Relaxed surfaces of V2Mo2O11 (P21/m)

Miller indices refer to the conventional cell with roughly a = 4.0 Å, b = 3.6 Å, c = 25.4 Å, beta = 91.4°. A slab's termination, or an adsorbate's site, needn't be the most stable one. Unless it was free, the lattice is the bulk crystal's, which may come from another functional.

A (001) slab (4 Mo, 22 O and 4 V atoms), relaxed in r2SCAN+rVV10 with the first 16 atoms held:
30
Lattice="3.6094 0 0 0 3.9994 0 0 0 39.3148" pbc="T T F"
O 2.707 3.982 13.302
O 2.707 2.007 15.022
V 2.707 3.588 15.029
O 0.902 3.976 15.407
O 2.707 0.023 16.997
V 0.902 0.411 17.375
O 0.902 1.993 17.382
O 0.902 0.018 19.102
V 0.902 0.37 20.83
O 0.902 1.956 20.874
O 2.707 3.994 21.211
O 0.902 3.966 22.896
O 2.707 1.869 23.302
Mo 2.707 3.586 23.457
O 2.707 3.83 25.114
O 0.902 1.812 25.789
O 0.902 0.164 7.286
Mo 0.902 0.409 8.938
O 0.902 2.131 9.089
O 2.707 0.035 9.503
O 0.902 0.006 11.193
O 2.707 2.045 11.528
V 2.707 3.63 11.574
Mo 0.902 2.008 27.449
O 0.902 3.729 27.652
O 2.707 1.645 28.01
O 0.902 1.65 29.811
O 2.707 3.564 30.18
Mo 2.707 1.291 30.377
O 2.707 1.491 32.031

A (001) slab (8 Mo, 44 O and 8 V atoms), relaxed in r2SCAN+rVV10 with the first 31 atoms held:
60
Lattice="3.6094 0 0 0 3.9994 0 0 0 64.7247" pbc="T T F"
O 0.902 0.018 19.102
V 0.902 0.37 20.83
O 0.902 1.956 20.874
O 2.707 3.994 21.211
O 0.902 3.966 22.896
O 2.707 1.869 23.302
Mo 2.707 3.586 23.457
O 2.707 3.83 25.114
O 0.902 1.812 25.789
Mo 0.902 2.01 27.448
O 0.902 3.731 27.649
O 2.707 1.646 28.01
O 0.902 1.652 29.804
O 2.707 3.566 30.165
Mo 2.707 1.288 30.366
O 2.707 1.485 32.025
O 0.902 3.468 32.7
Mo 0.902 3.711 34.357
O 0.902 1.429 34.512
O 2.707 3.332 34.918
O 0.902 3.304 36.603
O 2.707 1.342 36.94
V 2.707 2.928 36.984
O 2.707 3.28 38.712
O 2.707 1.305 40.432
V 2.707 2.887 40.439
O 0.902 3.275 40.817
O 2.707 3.321 42.407
O 0.902 1.291 42.792
V 0.902 3.709 42.785
O 0.902 3.315 44.512
O 0.902 0.164 7.286
Mo 0.902 0.409 8.938
O 0.902 2.131 9.089
O 2.707 0.035 9.503
O 0.902 0.006 11.193
O 2.707 2.045 11.528
V 2.707 3.63 11.574
O 2.707 3.982 13.302
O 2.707 2.007 15.022
V 2.707 3.588 15.029
O 0.902 3.976 15.407
O 2.707 0.023 16.997
V 0.902 0.411 17.375
O 0.902 1.993 17.382
V 0.902 3.668 46.24
O 0.902 1.254 46.284
O 2.707 3.292 46.621
O 0.902 3.264 48.306
O 2.707 1.168 48.712
Mo 2.707 2.884 48.867
O 2.707 3.128 50.524
O 0.902 1.111 51.199
Mo 0.902 1.306 52.859
O 0.902 3.027 53.062
O 2.707 0.944 53.42
O 0.902 0.948 55.221
O 2.707 2.862 55.59
Mo 2.707 0.589 55.787
O 2.707 0.79 57.441
